Relaxed structures: YPdAu4

The amount of Cd in YPdAu4 was varied, by putting it in place of one Au atom (6-fold site) in cells of 24 and 6 atoms. In each cell the atoms and the lattice relaxed.

YPdAu4 (R3m), relaxed in HSE03:
{"group": "R3m", "cell": {"a": 5.442, "c": 13.373}, "sites": [["Au", "3a", 0, 0, 0.2531], ["Au", "9b", 0.0008, 0.5004, 0.128], ["Pd", "3a", 0, 0, 0.6276], ["Y", "3a", 0, 0, 0.0003]]}

Cd substituting for Au (6-fold site) in YPdAu4 (R3m), 6.25% Cd, relaxed in r2SCAN:
24
Lattice="-0.0007 -6.2759 -4.3969 -5.4348 -3.1386 4.3969 -5.523 3.1887 -4.4691" pbc="T T T"
Au -5.448 -3.131 -5.463
Pd -8.224 -4.811 -5.027
Pd -5.381 0.113 -5.027
Pd -2.887 -4.61 -4.837
Y -8.129 -1.583 -4.359
Au -9.64 -3.961 -2.866
Au -6.825 0.915 -2.866
Au -6.866 -3.893 -2.841
Au -5.497 -1.522 -2.841
Au -8.158 -6.281 -2.723
Au -4.075 0.791 -2.723
Au -2.788 -6.246 -2.639
Cd -4.161 -3.874 -2.58
Au -1.421 -3.877 -2.639
Au -5.465 -6.218 -1.093
Au -2.783 -1.573 -1.093
Au -8.224 -1.528 -1.131
Pd -5.688 -2.992 -0.548
Y -8.155 -4.599 -0.079
Y -5.53 -0.052 -0.079
Y -10.889 0.011 -0.054
Au -5.402 -4.731 1.55
Au -4.04 -2.371 1.55
Au -6.776 -2.364 1.898

Cd substituting for Au (6-fold site) in YPdAu4 (R3m), 6.25% Cd, relaxed in PBEsol:
24
Lattice="-0.0087 -6.2234 -4.3744 -5.3852 -3.1192 4.3744 -5.4376 3.1394 -4.424" pbc="T T T"
Au -5.392 -3.116 -5.435
Pd -8.144 -4.798 -4.97
Pd -5.311 0.109 -4.97
Pd -2.796 -4.614 -4.812
Y -8.052 -1.58 -4.324
Au -9.519 -3.94 -2.813
Au -6.785 -3.877 -2.818
Au -5.429 -1.528 -2.818
Au -6.742 0.871 -2.813
Au -8.08 -6.241 -2.678
Au -4.029 0.775 -2.678
Au -2.759 -6.203 -2.608
Cd -4.108 -3.857 -2.605
Au -1.402 -3.852 -2.608
Au -5.411 -6.207 -1.069
Au -2.724 -1.553 -1.069
Au -8.126 -1.537 -1.111
Pd -5.588 -3.002 -0.555
Y -8.064 -4.58 -0.065
Y -5.459 -0.069 -0.065
Y -10.789 0.001 -0.03
Au -5.36 -4.696 1.555
Au -4.007 -2.353 1.555
Au -6.713 -2.352 1.831

Cd substituting for Au (6-fold site) in YPdAu4 (R3m), 6.25% Cd, relaxed in HSE06:
24
Lattice="-0.0003 -6.2752 -4.4117 -5.4343 -3.1379 4.4117 -5.5278 3.1915 -4.4882" pbc="T T T"
Au -5.469 -3.118 -5.51
Pd -8.226 -4.78 -5.04
Pd -5.408 0.101 -5.04
Pd -2.9 -4.601 -4.863
Y -8.126 -1.584 -4.381
Au -9.639 -3.95 -2.864
Au -6.833 0.91 -2.864
Au -6.867 -3.889 -2.84
Au -5.5 -1.521 -2.84
Au -8.163 -6.275 -2.745
Au -2.783 -6.246 -2.665
Au -1.417 -3.88 -2.665
Au -4.082 0.794 -2.745
Cd -4.161 -3.873 -2.592
Au -8.228 -1.525 -1.156
Au -5.463 -6.241 -1.089
Au -2.761 -1.562 -1.089
Pd -5.672 -3.001 -0.543
Y -8.152 -4.595 -0.085
Y -5.531 -0.055 -0.085
Y -10.893 0.014 -0.063
Au -5.405 -4.728 1.572
Au -4.043 -2.368 1.572
Au -6.784 -2.359 1.895

Cd substituting for Au (6-fold site) in YPdAu4 (R3m), 25% Cd, relaxed in r2SCAN:
6
Lattice="-5.5587 0.0725 -0.1444 -2.8421 4.7777 -0.1444 2.6825 -1.5487 -4.2956" pbc="T T T"
Y -5.539 3.198 -4.552
Au -4.235 0.867 -2.956
Au -2.868 3.234 -2.956
Cd -1.494 0.863 -2.507
Au -5.56 3.21 -1.273
Pd -3.084 1.781 -0.602

Cd substituting for Au (6-fold site) in YPdAu4 (R3m), 25% Cd, relaxed in PBEsol:
6
Lattice="-5.4924 0.0592 -0.1257 -2.7975 4.727 -0.1257 2.6608 -1.5362 -4.2751" pbc="T T T"
Y -5.473 3.16 -4.498
Au -4.176 0.848 -2.908
Au -2.822 3.192 -2.908
Cd -1.459 0.843 -2.507
Au -5.489 3.169 -1.228
Pd -3.015 1.741 -0.592

Cd substituting for Au (6-fold site) in YPdAu4 (R3m), 25% Cd, relaxed in HSE03:
6
Lattice="-5.5706 0.0776 -0.1476 -2.8525 4.7855 -0.1476 2.6876 -1.5517 -4.3163" pbc="T T T"
Y -5.547 3.202 -4.589
Au -4.25 0.875 -2.968
Au -2.883 3.243 -2.968
Cd -1.504 0.868 -2.529
Au -5.576 3.219 -1.279
Pd -3.086 1.782 -0.604

Cd substituting for Au (6-fold site) in YPdAu4 (R3m), 25% Cd, relaxed in HSE06:
6
Lattice="-5.5652 0.0786 -0.1484 -2.8507 4.7803 -0.1484 2.6847 -1.55 -4.3146" pbc="T T T"
Y -5.541 3.199 -4.59
Au -4.246 0.875 -2.967
Au -2.881 3.24 -2.967
Cd -1.504 0.868 -2.528
Au -5.572 3.217 -1.28
Pd -3.085 1.781 -0.604
